Relaxed point defects in Cs2PdSb2 (Cmcm)

Each is one defect in a periodic cell, named by the atoms that it adds and removes. Nearby atoms may have rearranged, and its site needn't be the most stable one. Unless it was free, the lattice is the bulk crystal's, which may come from another functional.

One Pd vacancy (Cs20Pd9Sb20, charge +2), loosely relaxed in r2SCAN+rVV10:
49
Lattice="-3.7659 -7.53 6.7726 11.2978 -7.53 0 11.2978 7.53 6.7726" pbc="T T T"
Sb 1.415 -0.918 1.158
Cs 3.568 -4.424 1.625
Cs 11.303 -4.284 1.633
Sb 6.076 -1.481 1.618
Cs 7.325 -5.684 1.797
Pd 11.224 -7.305 3.035
Pd 7.327 0.024 3.425
Cs -0.093 -2.853 4.799
Sb 12.741 -6.086 4.877
Sb 2.214 -6.051 4.999
Sb 9.964 -5.956 4.982
Sb 4.998 -5.828 5.031
Cs 14.985 -2.99 5.05
Cs 18.616 -1.821 5.006
Cs 11.296 -1.632 5.036
Sb 13.737 1.344 5.044
Cs 7.548 -2.951 5.1
Cs 3.872 -1.57 5.084
Sb 8.904 1.363 5.127
Cs 7.42 -8.684 5.152
Sb 6.126 1.573 5.226
Sb -2.315 -6.549 5.64
Pd 11.371 -7.523 6.629
Pd 3.699 -7.473 6.702
Pd 15.133 -0.06 6.836
Pd 7.468 -0.014 6.908
Sb 21.15 -0.987 7.898
Sb 12.708 -9.11 8.316
Sb 9.929 -8.891 8.414
Cs 11.289 -4.584 8.435
Cs 11.414 1.154 8.387
Sb 5.098 -8.878 8.492
Cs 14.963 -5.971 8.456
Cs 7.54 -5.898 8.504
Cs 0.22 -5.714 8.532
Cs 3.849 -4.545 8.49
Sb 13.836 -1.705 8.506
Sb 16.618 -1.481 8.539
Sb 8.872 -1.581 8.557
Cs 18.923 -4.684 8.74
Sb 6.096 -1.448 8.662
Pd 11.509 -7.556 10.112
Pd 15.065 -0.001 10.156
Pd 7.612 -0.229 10.503
Cs 11.511 -1.847 11.743
Sb 12.761 -6.055 11.921
Cs 7.536 -3.244 11.907
Cs 15.267 -3.109 11.914
Sb 17.417 -6.62 12.377

One Pd vacancy (Cs20Pd9Sb20, charge +1, atomic moments summing to 0.4 μB), relaxed in r2SCAN+rVV10:
49
Lattice="-3.7659 -7.53 6.7726 11.2978 -7.53 0 11.2978 7.53 6.7726" pbc="T T T"
Sb 1.371 -1.051 1.276
Cs 3.572 -4.437 1.639
Cs 11.305 -4.36 1.621
Sb 6.103 -1.506 1.626
Cs 7.366 -5.732 1.757
Pd 11.22 -7.339 3.125
Pd 7.347 0.018 3.421
Cs -0.112 -2.908 4.826
Sb 12.735 -6.055 4.921
Sb 2.248 -6.052 5.021
Sb 5.032 -5.859 5.04
Sb 9.956 -5.917 5.008
Cs 15.016 -2.987 5.047
Cs 18.662 -1.755 5.035
Cs 11.289 -1.654 5.043
Cs 3.811 -1.558 5.04
Sb 13.71 1.364 5.037
Cs 7.48 -8.74 5.107
Cs 7.516 -2.948 5.098
Sb 8.913 1.381 5.116
Sb 6.134 1.561 5.22
Sb -2.343 -6.446 5.533
Pd 11.344 -7.517 6.647
Pd 3.724 -7.491 6.714
Pd 15.111 -0.044 6.822
Pd 7.492 -0.018 6.894
Sb 21.176 -1.085 8.003
Sb 12.699 -9.102 8.32
Sb 9.92 -8.912 8.424
Cs 11.32 -4.584 8.441
Cs 11.355 1.21 8.432
Sb 5.126 -8.897 8.499
Cs 15.022 -5.983 8.499
Cs 7.544 -5.875 8.497
Cs 0.173 -5.781 8.504
Cs 3.817 -4.549 8.493
Sb 13.804 -1.675 8.498
Sb 8.882 -1.615 8.533
Sb 16.588 -1.479 8.519
Sb 6.103 -1.487 8.615
Cs 18.943 -4.624 8.711
Pd 11.49 -7.553 10.117
Pd 15.065 -0.002 10.156
Pd 7.611 -0.193 10.413
Cs 11.471 -1.799 11.782
Sb 12.733 -6.028 11.911
Cs 7.533 -3.173 11.918
Cs 15.263 -3.098 11.898
Sb 17.462 -6.482 12.266

One Sb vacancy (Cs20Pd10Sb19, charge +1), relaxed in r2SCAN+rVV10:
49
Lattice="-3.7659 -7.53 6.7726 11.2978 -7.53 0 11.2978 7.53 6.7726" pbc="T T T"
Sb 9.91 -8.956 1.61
Cs 11.298 -4.577 1.635
Cs 7.472 -5.935 1.733
Cs 3.682 -4.543 1.704
Sb 1.395 -1.462 1.734
Sb 6.136 -1.509 1.772
Pd 11.241 -7.491 3.397
Pd 7.657 -0.032 3.407
Cs 11.35 -1.563 4.965
Cs 7.592 -9.034 5.055
Sb 5.151 -6.06 5.091
Sb 2.361 -5.988 5.117
Sb 9.897 -5.95 5.111
Sb 12.687 -6.026 5.098
Cs 15.101 -3.063 5.087
Cs -0.015 -2.966 5.062
Cs 3.67 -1.661 5.095
Cs 18.747 -1.557 5.078
Sb 13.623 1.543 5.054
Sb 8.983 1.555 5.102
Cs 7.507 -2.969 5.165
Sb 6.208 1.271 5.19
Pd 14.993 0.001 6.743
Pd 3.726 -7.551 6.798
Pd 11.271 -7.497 6.81
Pd 7.688 0.031 6.956
Sb 5.156 -9.124 8.421
Cs 14.961 -5.94 8.448
Cs 18.819 -4.386 8.44
Cs 11.178 1.416 8.437
Sb 9.883 -9.053 8.48
Sb 12.675 -9.052 8.475
Cs 7.454 -6.1 8.455
Cs 0.003 -5.934 8.461
Cs 3.796 -4.502 8.505
Cs 11.12 -4.428 8.477
Sb 13.609 -1.517 8.46
Sb 16.405 -1.475 8.45
Sb 6.246 -1.441 8.459
Pd 7.737 0.011 9.935
Pd 11.288 -7.512 10.156
Pd 14.996 -0.012 10.179
Sb 17.536 -6.231 11.646
Cs 15.163 -3.06 11.824
Cs 7.55 -2.932 11.778
Sb 9.015 1.553 11.778
Sb 12.655 -5.983 11.86
Cs 11.408 -1.568 12.015
Pd 7.649 0.007 13.466

One Sb vacancy (Cs20Pd10Sb19, charge -1), relaxed in r2SCAN+rVV10:
49
Lattice="-3.7659 -7.53 6.7726 11.2978 -7.53 0 11.2978 7.53 6.7726" pbc="T T T"
Sb 9.962 -8.887 1.552
Cs 11.362 -4.582 1.623
Cs 7.525 -5.879 1.695
Cs 3.736 -4.537 1.708
Sb 1.454 -1.529 1.795
Sb 6.181 -1.437 1.798
Pd 11.289 -7.495 3.401
Pd 7.88 -0.049 3.361
Cs 18.815 -1.641 4.902
Cs 11.381 -1.548 4.908
Cs -0.034 -3.001 5.046
Sb 6.145 1.185 4.973
Sb 13.643 1.591 5.049
Cs 7.595 -9.075 5.073
Sb 5.207 -6.065 5.059
Sb 9.908 -5.951 5.096
Sb 12.71 -6.019 5.112
Cs 15.141 -3.085 5.109
Sb 2.421 -5.944 5.161
Cs 7.556 -2.891 5.232
Cs 3.664 -1.695 5.244
Sb 8.942 1.571 5.208
Pd -3.421 -7.524 6.728
Pd 3.815 -7.554 6.784
Pd 11.287 -7.53 6.785
Pd 14.942 0.009 6.752
Pd 7.435 0.124 7.02
Sb 5.209 -9.206 8.361
Cs 18.818 -4.345 8.418
Sb 6.05 -1.563 8.436
Cs 11.113 1.369 8.401
Sb 12.618 -9.111 8.48
Sb 9.805 -9.005 8.455
Cs 15.106 -6.078 8.469
Cs 7.389 -6.016 8.521
Cs -0.013 -5.901 8.46
Cs 11.179 -4.494 8.469
Sb 13.585 -1.518 8.479
Sb 16.388 -1.445 8.456
Cs 3.761 -4.521 8.55
Pd 7.361 0.141 9.914
Pd 11.256 -7.542 10.16
Pd 14.969 0.003 10.189
Sb 8.939 1.574 11.623
Cs 7.593 -2.857 11.687
Cs 15.122 -3.094 11.813
Sb 12.683 -6.064 11.86
Sb 17.437 -6.206 11.954
Cs 11.425 -1.464 12.072

One Sb vacancy (Cs20Pd10Sb19, charge +2, atomic moments summing to 0.6 μB), relaxed in r2SCAN+rVV10:
49
Lattice="-3.7659 -7.53 6.7726 11.2978 -7.53 0 11.2978 7.53 6.7726" pbc="T T T"
Sb 9.904 -8.936 1.591
Cs 11.304 -4.581 1.643
Cs 3.652 -4.543 1.715
Sb 1.392 -1.403 1.736
Cs 7.475 -5.884 1.77
Sb 6.138 -1.56 1.755
Pd 7.62 0.005 3.334
Pd 11.189 -7.47 3.393
Cs 7.584 -9.003 5.045
Cs 11.368 -1.653 4.959
Sb 13.595 1.497 5.034
Sb 5.102 -6.066 5.097
Sb 12.675 -6.055 5.111
Sb 2.312 -5.972 5.137
Sb 9.889 -5.933 5.131
Cs 15.107 -3.068 5.103
Cs -0.032 -2.939 5.053
Cs 3.66 -1.676 5.068
Cs 18.701 -1.498 5.107
Sb 8.988 1.428 5.107
Cs 7.497 -2.947 5.163
Sb 6.216 1.286 5.171
Pd 3.672 -7.555 6.8
Pd 11.242 -7.48 6.849
Pd 14.964 0.011 6.761
Pd 7.652 0.099 7.037
Sb 5.156 -9.113 8.397
Cs 7.49 -6.136 8.434
Cs 14.968 -5.949 8.431
Cs 18.819 -4.317 8.426
Cs 11.247 1.415 8.438
Sb 9.923 -9.105 8.496
Sb 12.708 -9.044 8.462
Cs 0.041 -5.919 8.476
Cs 3.83 -4.481 8.48
Cs 11.107 -4.412 8.497
Sb 13.625 -1.561 8.457
Sb 6.36 -1.51 8.523
Sb 16.411 -1.408 8.487
Pd 7.871 0.039 9.878
Pd 11.308 -7.497 10.122
Pd 14.915 -0.014 10.205
Sb 17.575 -6.253 11.559
Cs 15.184 -3.09 11.804
Cs 7.539 -2.97 11.823
Sb 9.043 1.532 11.792
Sb 12.619 -5.974 11.875
Cs 11.412 -1.612 11.999
Pd 7.619 0.023 13.443

One interstitial Cs atom (Cs21Pd10Sb20, charge +1), loosely relaxed in r2SCAN+rVV10:
51
Lattice="-3.7659 -7.53 6.7726 11.2978 -7.53 0 11.2978 7.53 6.7726" pbc="T T T"
Cs 3.66 -0.372 0.996
Cs 11.232 -4.52 1.561
Cs 7.405 -5.881 1.667
Sb 0.827 -2.174 1.684
Sb 6.588 -2.016 1.667
Sb 9.526 -8.853 1.798
Cs 3.71 -4.56 1.805
Pd 11.43 -7.667 3.263
Pd 7.32 -0.088 3.349
Pd 3.944 -7.518 3.457
Sb 10.041 -6.018 4.84
Sb 12.836 -6.152 4.94
Cs 18.788 -1.517 5.037
Sb 8.817 1.435 4.965
Sb 2.312 -6.222 5.141
Cs 7.655 -3.09 5.084
Cs 3.796 -1.744 5.127
Cs 11.345 -1.437 5.105
Sb 6.015 1.484 5.065
Sb 13.719 1.613 5.122
Cs 7.509 -8.911 5.161
Sb 5.1 -5.934 5.23
Cs -0.138 -3.139 5.173
Cs 15.027 -2.819 5.31
Pd 11.272 -7.503 6.647
Pd 7.464 -0.049 6.699
Pd 3.824 -7.636 6.845
Pd 15.196 0.12 6.795
Pd 11.191 7.304 6.817
Cs 11.472 -4.553 8.246
Sb 12.718 -8.858 8.437
Cs 7.692 -5.735 8.419
Sb 6.081 -1.576 8.376
Sb 8.87 -1.578 8.377
Sb 9.893 -8.874 8.461
Cs 15.189 -5.965 8.461
Cs 18.891 -4.596 8.48
Cs 3.775 -4.548 8.484
Sb 16.552 -1.471 8.468
Sb 13.759 -1.379 8.492
Cs 11.245 1.44 8.465
Sb 5.458 -8.766 8.618
Cs 11.339 -12.256 9.025
Pd 7.447 -0.111 10.106
Pd 11.292 -7.419 10.172
Cs 11.305 -2.023 11.328
Cs 7.366 -3.103 11.738
Sb 12.742 -5.908 11.811
Cs 15.245 -3.037 11.775
Sb 17.503 -6.107 11.889
Sb 8.984 1.158 11.872

One interstitial Cs atom (Cs21Pd10Sb20, charge +2, atomic moments summing to 0.6 μB), loosely relaxed in r2SCAN+rVV10:
51
Lattice="-3.7659 -7.53 6.7726 11.2978 -7.53 0 11.2978 7.53 6.7726" pbc="T T T"
Cs 3.615 -0.486 1.264
Cs 11.155 -4.406 1.56
Sb 6.678 -2.142 1.637
Cs 7.324 -5.9 1.682
Sb 0.685 -2.316 1.677
Sb 9.457 -8.817 1.833
Cs 3.68 -4.587 1.844
Pd 11.476 -7.689 3.182
Pd 7.15 -0.083 3.257
Pd 3.86 -7.554 3.467
Sb 10.06 -6.068 4.762
Sb 12.868 -6.108 4.818
Sb 8.837 1.27 4.819
Sb 6.045 1.565 5.024
Cs 7.64 -3.12 5.074
Cs 11.426 -1.518 5.082
Cs 18.725 -1.482 5.053
Cs 7.5 -8.893 5.205
Sb 2.235 -6.253 5.173
Cs -0.113 -3.087 5.173
Cs 15.064 -2.814 5.197
Cs 3.817 -1.677 5.224
Sb 13.691 1.613 5.168
Sb -2.253 -6.302 5.266
Sb 5.023 -5.969 5.25
Pd 11.37 -7.491 6.562
Pd 7.443 -0.051 6.637
Pd 15.17 0.095 6.824
Pd 3.73 -7.616 6.914
Pd 11.213 7.319 6.916
Cs 11.461 -4.572 8.236
Sb 8.878 -1.598 8.304
Sb 9.937 -8.802 8.409
Cs 15.189 -5.836 8.439
Cs 7.72 -5.678 8.413
Sb 12.745 -8.784 8.451
Cs 3.825 -4.45 8.472
Sb 13.758 -1.477 8.481
Sb 16.537 -1.509 8.485
Sb 6.112 -1.418 8.477
Cs 11.3 1.335 8.5
Cs 7.683 2.905 8.462
Sb 5.459 -8.626 8.672
Cs 11.35 -12.265 8.764
Pd 11.279 -7.369 10.186
Pd 7.711 -0.118 10.182
Cs 11.286 -2.003 11.357
Cs 7.29 -3.135 11.727
Cs 15.277 -3.081 11.765
Sb 17.557 -6.202 11.891
Sb 12.708 -5.883 11.867

One interstitial Pd atom (Cs20Pd11Sb20, charge +2), relaxed in r2SCAN+rVV10:
51
Lattice="-3.7659 -7.53 6.7726 11.2978 -7.53 0 11.2978 7.53 6.7726" pbc="T T T"
Sb 6.239 -1.173 1.431
Cs 8.168 -5.71 1.703
Cs 11.608 -4.364 1.651
Cs 3.447 -3.994 1.688
Sb 1.427 -1.022 1.799
Pd 7.771 0.036 3.221
Pd 10.982 -7.428 3.446
Sb 5.158 -6.075 4.421
Cs 7.501 -9.118 4.908
Cs 7.449 -2.956 4.901
Sb 6.309 1.465 4.947
Sb 12.64 -6.027 5.016
Sb 2.344 -5.969 5.076
Sb -2.377 -5.903 5.062
Cs 15.124 -3.238 5.06
Cs 0.009 -2.874 5.139
Cs 11.24 -1.795 5.063
Cs 18.884 -1.585 5.123
Cs 3.785 -1.424 5.142
Sb 9.094 1.406 5.063
Sb 13.6 1.383 5.16
Sb 9.869 -5.966 5.322
Sb 16.426 1.353 5.782
Pd 4.092 -7.524 6.397
Pd 14.603 -0.43 6.709
Pd 7.606 -0.047 6.729
Pd 11.448 -7.47 6.893
Sb 5.257 -9.055 8.251
Cs 3.872 -4.527 8.318
Cs 15.094 -6.03 8.42
Cs 7.455 -5.854 8.394
Cs 18.817 -4.517 8.354
Sb 8.971 -1.608 8.408
Sb 21.293 -1.579 8.415
Cs 0.138 -5.716 8.479
Sb 13.282 -1.632 8.531
Sb 6.186 -1.494 8.467
Pd 16.384 0.912 8.495
Cs 11.186 1.569 8.495
Sb 12.746 -9.061 8.61
Sb 16.19 -1.646 8.572
Sb 9.977 -8.714 8.722
Cs 11.242 -4.706 8.748
Pd 7.692 -0.006 10.111
Pd 14.575 -0.343 10.341
Pd 11.616 -7.608 10.56
Sb 17.444 -6.028 11.675
Cs 14.898 -3.284 11.944
Cs 7.57 -3.013 11.852
Cs 11.151 -1.454 11.915
Pd 18.767 -7.456 13.469

One interstitial Pd atom (Cs20Pd11Sb20, charge -2), loosely relaxed in r2SCAN+rVV10:
51
Lattice="-3.7659 -7.53 6.7726 11.2978 -7.53 0 11.2978 7.53 6.7726" pbc="T T T"
Cs 11.372 -4.478 1.548
Cs 3.746 -4.468 1.575
Sb 6.198 -1.527 1.678
Sb 1.277 -1.54 1.872
Cs 7.56 -5.352 2.139
Pd 10.873 -7.486 3.241
Pd 3.874 -7.43 3.35
Pd 7.567 -0.008 3.394
Sb 12.709 -6.371 4.862
Cs 7.635 -8.815 5.047
Sb 2.338 -5.971 4.983
Cs -0.198 -3.064 5.01
Cs 3.737 -1.838 5.047
Sb 13.813 1.444 4.984
Sb 5.177 -5.919 5.116
Sb 9.984 -5.765 5.114
Cs 14.93 -3.076 5.084
Cs 11.253 -1.408 5.141
Sb 6.016 1.365 5.09
Cs 7.567 -2.87 5.169
Sb 8.82 1.525 5.179
Pd 3.702 -7.515 6.689
Pd 11.212 -7.519 6.735
Pd 15.312 0.014 6.721
Pd -3.593 -7.551 6.772
Pd 18.369 -0.026 6.766
Pd 7.439 -0.002 6.908
Sb 20.759 -1.149 8.051
Sb 12.609 -9.19 8.296
Cs -0.067 -6.107 8.251
Sb 5.256 -8.902 8.398
Cs 3.65 -4.659 8.435
Sb 13.804 -1.454 8.439
Cs 15.122 -6.217 8.514
Cs 7.549 -5.763 8.526
Cs 11.435 -4.461 8.49
Sb 6.127 -1.715 8.521
Sb 16.691 -1.372 8.481
Cs 11.395 1.589 8.457
Sb 9.83 -8.847 8.583
Cs 18.838 -4.518 8.571
Sb 8.89 -1.276 8.746
Pd 11.596 -7.557 10.137
Pd 7.133 -0.055 10.393
Cs 14.985 -9.717 11.373
Sb 8.981 1.422 11.691
Cs 15.276 -3.014 11.792
Sb 13.002 -6.082 11.856
Cs 7.614 -3.085 12.002
Cs 11.347 -1.571 11.962
Sb 16.933 -6.433 12.321

One interstitial Pd atom (Cs20Pd11Sb20, charge +3, atomic moments summing to 0.5 μB), relaxed in r2SCAN+rVV10:
51
Lattice="-3.7659 -7.53 6.7726 11.2978 -7.53 0 11.2978 7.53 6.7726" pbc="T T T"
Sb 6.266 -1.145 1.425
Cs 8.147 -5.744 1.689
Cs 11.588 -4.369 1.667
Cs 3.416 -3.942 1.672
Sb 1.436 -0.951 1.802
Pd 7.763 0.005 3.271
Pd 10.932 -7.446 3.449
Sb 5.158 -6.064 4.381
Cs 7.486 -9.138 4.864
Cs 7.447 -2.962 4.948
Sb 12.608 -6.041 5.002
Sb 6.307 1.479 4.956
Sb -2.367 -5.874 5.082
Sb 2.389 -5.943 5.064
Cs 15.095 -3.263 5.067
Cs 0.02 -2.873 5.116
Cs 11.23 -1.811 5.08
Sb 9.082 1.417 5.092
Sb 13.599 1.361 5.149
Cs 18.877 -1.589 5.154
Cs 3.789 -1.415 5.165
Sb 9.85 -5.97 5.328
Sb 16.397 1.361 5.793
Pd 4.125 -7.536 6.371
Pd 14.595 -0.443 6.703
Pd 7.562 -0.027 6.752
Pd 11.431 -7.492 6.879
Sb 5.259 -9.036 8.267
Cs 3.903 -4.521 8.347
Cs 15.094 -6.021 8.432
Cs 7.468 -5.872 8.42
Cs 0.157 -5.666 8.448
Cs 18.836 -4.501 8.361
Sb 8.978 -1.596 8.395
Sb 21.329 -1.604 8.385
Sb 13.281 -1.663 8.529
Sb 6.196 -1.476 8.515
Pd 16.324 0.897 8.482
Cs 11.202 1.565 8.498
Sb 12.753 -9.061 8.592
Sb 16.17 -1.678 8.561
Sb 9.999 -8.739 8.728
Cs 11.243 -4.72 8.75
Pd 7.755 0.008 10.122
Pd 14.578 -0.331 10.323
Pd 11.64 -7.642 10.572
Sb 17.46 -6.019 11.651
Cs 7.587 -3.03 11.834
Cs 14.895 -3.282 11.942
Cs 11.151 -1.422 11.897
Pd 18.763 -7.474 13.43

One interstitial Pd atom (Cs20Pd11Sb20, charge +1, atomic moments summing to 0.6 μB), relaxed in r2SCAN+rVV10:
51
Lattice="-3.7659 -7.53 6.7726 11.2978 -7.53 0 11.2978 7.53 6.7726" pbc="T T T"
Sb 6.234 -1.177 1.462
Cs 8.156 -5.692 1.691
Cs 11.612 -4.361 1.656
Cs 3.455 -4.012 1.671
Sb 1.44 -1.015 1.793
Pd 7.779 0.039 3.246
Pd 10.978 -7.427 3.428
Sb 5.149 -6.063 4.427
Cs 7.461 -9.108 4.869
Cs 7.458 -2.96 4.921
Sb 12.635 -6.02 4.989
Sb 6.304 1.495 4.951
Sb -2.386 -5.888 5.069
Sb 2.36 -5.934 5.071
Cs 15.095 -3.203 5.084
Cs 0.001 -2.869 5.121
Cs 11.244 -1.773 5.077
Cs 3.785 -1.423 5.142
Sb 9.092 1.436 5.078
Sb 13.6 1.379 5.14
Cs 18.864 -1.587 5.16
Sb 9.861 -5.999 5.323
Sb 16.409 1.347 5.771
Pd 4.074 -7.505 6.425
Pd 7.587 -0.025 6.732
Pd 14.579 -0.394 6.77
Pd 11.489 -7.498 6.871
Sb 5.243 -9.07 8.261
Cs 3.899 -4.525 8.33
Cs 7.442 -5.912 8.41
Cs 18.848 -4.52 8.37
Sb 8.962 -1.597 8.397
Sb 21.298 -1.586 8.405
Cs 15.045 -5.997 8.452
Cs 0.164 -5.689 8.469
Sb 6.175 -1.47 8.477
Pd 16.439 0.872 8.496
Cs 11.267 1.485 8.486
Sb 12.766 -9.092 8.605
Sb 13.308 -1.763 8.55
Sb 16.177 -1.689 8.566
Sb 9.998 -8.739 8.696
Cs 11.171 -4.738 8.704
Pd 7.708 0.014 10.103
Pd 14.573 -0.309 10.293
Pd 11.624 -7.61 10.529
Sb 17.427 -6.037 11.669
Cs 14.885 -3.252 11.948
Cs 7.588 -2.99 11.85
Cs 11.179 -1.416 11.91
Pd 18.753 -7.431 13.485

One interstitial Pd atom (Cs20Pd11Sb20, charge -1, atomic moments summing to 0.4 μB), loosely relaxed in r2SCAN+rVV10:
51
Lattice="-3.7659 -7.53 6.7726 11.2978 -7.53 0 11.2978 7.53 6.7726" pbc="T T T"
Cs 3.741 -4.472 1.566
Cs 11.363 -4.474 1.59
Sb 6.199 -1.532 1.663
Sb 1.153 -1.615 1.864
Cs 7.552 -5.346 2.144
Pd 10.879 -7.487 3.28
Pd 3.906 -7.422 3.358
Pd 7.564 -0.014 3.39
Sb 12.721 -6.368 4.908
Sb 2.345 -5.971 4.986
Cs -0.224 -3.067 5.048
Cs 3.736 -1.842 5.042
Sb 13.855 1.445 5.006
Cs 7.631 -8.785 5.074
Sb 5.154 -5.886 5.126
Sb 10.01 -5.736 5.123
Cs 14.925 -3.078 5.088
Cs 11.263 -1.421 5.141
Sb 6.016 1.369 5.083
Cs 7.577 -2.878 5.155
Sb 8.814 1.51 5.178
Pd 3.712 -7.515 6.688
Pd 15.412 0.021 6.715
Pd -3.582 -7.566 6.787
Pd 11.185 -7.506 6.754
Pd 18.435 0.008 6.761
Pd 7.413 -0.014 6.893
Sb 20.768 -1.165 8.106
Sb 12.597 -9.185 8.294
Cs -0.094 -6.151 8.306
Sb 5.235 -8.921 8.398
Sb 13.862 -1.433 8.418
Cs 15.123 -6.218 8.483
Cs 7.555 -5.78 8.539
Cs 3.628 -4.657 8.45
Cs 18.82 -4.513 8.534
Cs 11.463 -4.446 8.496
Sb 6.13 -1.744 8.508
Sb 16.734 -1.357 8.496
Cs 11.367 1.558 8.454
Sb 9.837 -8.848 8.61
Sb 8.89 -1.338 8.676
Pd 11.618 -7.554 10.147
Pd 7.145 -0.077 10.334
Cs 14.962 -9.699 11.382
Sb 8.81 1.49 11.726
Sb 13.022 -6.041 11.832
Cs 15.294 -3.002 11.774
Cs 11.338 -1.536 11.911
Cs 7.593 -3.108 11.968
Sb 16.992 -6.416 12.251

One interstitial Sb atom (Cs20Pd10Sb21, charge +1), loosely relaxed in r2SCAN+rVV10:
51
Lattice="-3.7659 -7.53 6.7726 11.2978 -7.53 0 11.2978 7.53 6.7726" pbc="T T T"
Sb 9.85 -8.931 1.618
Cs 3.747 -4.456 1.653
Cs 11.597 -4.401 1.691
Sb 1.37 -1.384 1.748
Sb 6.247 -1.483 1.778
Cs 7.95 -5.45 1.895
Pd 11.139 -7.44 3.388
Pd 7.686 0.061 3.405
Cs 15.099 -3.111 4.843
Sb 2.456 -6.119 4.868
Cs 7.682 -9.042 5.045
Sb 5.246 -6.141 5.013
Sb 12.818 -6.103 4.979
Sb -2.401 -5.863 5.043
Cs 0.079 -2.968 5.039
Sb 13.731 1.438 5.02
Cs 7.552 -2.943 5.138
Cs 3.806 -1.642 5.052
Cs 11.215 -1.449 5.113
Sb 6.122 1.402 5.092
Sb 8.894 1.716 5.095
Sb 10.05 -5.83 5.198
Pd 3.73 -7.532 6.711
Pd 7.554 -14.95 6.765
Pd 11.442 -7.476 6.773
Pd 7.682 0.081 6.814
Pd 14.81 -0.168 6.914
Sb 17.138 -0.667 8.136
Sb 12.652 -9.207 8.4
Sb 5.28 -8.911 8.412
Cs 0.141 -6.028 8.379
Cs 3.843 -4.549 8.401
Sb 6.257 -1.526 8.436
Cs 10.81 2.225 8.411
Sb 9.892 -8.784 8.479
Cs 15.013 -6.378 8.492
Cs 7.598 -5.767 8.484
Cs 11.526 -4.41 8.528
Cs 18.404 -4.352 8.45
Sb 14.951 -2.429 8.463
Sb 9.052 -1.414 8.532
Sb 12.891 -0.555 8.759
Pd 15.241 -0.149 9.974
Pd 7.556 0.085 10.146
Pd 11.53 -7.548 10.183
Cs 15.249 -9.184 11.697
Cs 7.654 -2.947 11.845
Sb 17.407 -5.972 11.851
Cs 11.181 -1.426 12.044
Sb 12.741 -6.242 12.129
Cs 14.964 -3.099 12.074

One interstitial Sb atom (Cs20Pd10Sb21, charge +3), loosely relaxed in r2SCAN+rVV10:
51
Lattice="-3.7659 -7.53 6.7726 11.2978 -7.53 0 11.2978 7.53 6.7726" pbc="T T T"
Cs 7.644 -6.493 1.358
Cs 3.626 -4.506 1.536
Cs 10.928 -4.483 1.643
Sb 1.587 -1.308 1.601
Sb 6.871 -2.83 2.21
Pd 11.315 -7.537 3.307
Pd 7.038 -0.477 3.694
Sb 5.344 -6.563 4.409
Sb 9.024 1.019 4.792
Cs 7.822 -9.389 5.018
Sb 9.799 -6.12 4.982
Cs 0.265 -3.075 4.959
Cs 18.752 -1.483 5.01
Sb 6.272 1.652 5.01
Sb 12.577 -5.969 5.05
Sb -2.373 -5.859 5.123
Cs 15.114 -3.015 5.06
Cs 11.334 -2.011 5.148
Cs 3.718 -1.314 5.078
Sb 13.545 1.286 5.089
Sb 2.693 -6.034 5.263
Cs 7.142 -3.541 5.703
Pd 7.48 -0.105 6.613
Pd 11.21 -7.593 6.691
Pd 4.529 -7.352 6.78
Pd 15.036 -0.083 6.834
Sb 2.285 -7.878 8.024
Sb 13.515 -1.719 8.328
Sb 9.907 -9.172 8.399
Sb 12.701 -9.007 8.39
Cs 18.797 -4.486 8.389
Sb 21.414 -1.687 8.381
Sb 8.852 -1.586 8.366
Cs 11.236 1.472 8.386
Cs 7.852 -6.079 8.505
Cs 14.928 -5.809 8.472
Cs -0.389 -5.483 8.53
Cs 11.252 -4.629 8.491
Cs 3.931 -4.36 8.549
Sb 6.074 -1.221 8.577
Sb 16.301 -1.504 8.663
Sb 5.334 -8.605 8.883
Pd 14.498 -0.045 10.047
Pd 11.245 -7.619 10.12
Pd 7.802 0.089 10.094
Sb 17.442 -6.086 11.691
Cs 11.14 -1.478 11.664
Cs 7.458 -3.086 11.78
Sb 12.559 -6.062 11.853
Cs 15.027 -3.031 11.927
Pd 7.531 0.014 13.464

One interstitial Sb atom (Cs20Pd10Sb21, charge -1), loosely relaxed in r2SCAN+rVV10:
51
Lattice="-3.7659 -7.53 6.7726 11.2978 -7.53 0 11.2978 7.53 6.7726" pbc="T T T"
Sb 9.859 -8.938 1.621
Cs 3.776 -4.442 1.66
Cs 11.51 -4.418 1.697
Sb 1.376 -1.369 1.756
Sb 6.207 -1.447 1.754
Cs 7.883 -5.495 2.004
Pd 11.154 -7.452 3.424
Pd 7.641 0.08 3.388
Sb 2.475 -6.252 4.769
Cs 7.509 -9.113 4.908
Cs 15.14 -3.006 4.916
Sb 12.814 -6.008 4.983
Cs 0.074 -3.001 5.033
Cs 3.807 -1.619 5.042
Sb 13.598 1.461 5.02
Sb 8.928 1.7 5.042
Sb 5.36 -6.057 5.073
Cs 7.591 -2.941 5.131
Sb 6.117 1.47 5.075
Sb 10.006 -5.908 5.249
Cs 11.299 -1.491 5.257
Pd 3.793 -7.534 6.688
Pd 7.539 -14.956 6.755
Pd 11.53 -7.457 6.79
Pd 7.684 0.11 6.777
Pd 14.625 -0.031 7.031
Sb 17.196 -0.661 7.762
Cs 3.871 -4.553 8.327
Cs 10.939 2.13 8.304
Sb 12.704 -9.187 8.43
Sb 5.249 -8.956 8.445
Sb 9.921 -8.867 8.378
Cs 0.12 -5.954 8.415
Cs 18.473 -4.312 8.429
Sb 6.246 -1.494 8.387
Cs 15.022 -6.299 8.467
Cs 7.606 -5.916 8.502
Sb 15.059 -2.409 8.514
Sb 9.041 -1.362 8.546
Cs 11.534 -4.375 8.604
Sb 12.954 -0.597 9.156
Pd 15.523 -0.027 9.909
Pd 7.485 0.099 10.145
Pd 11.41 -7.531 10.16
Cs 15.304 -9.266 11.536
Cs 7.633 -2.965 11.808
Sb 8.867 1.667 11.79
Sb 17.364 -5.955 11.877
Cs 14.806 -3.118 12.083
Sb 12.706 -6.39 12.172
Cs 11.092 -1.479 12.184
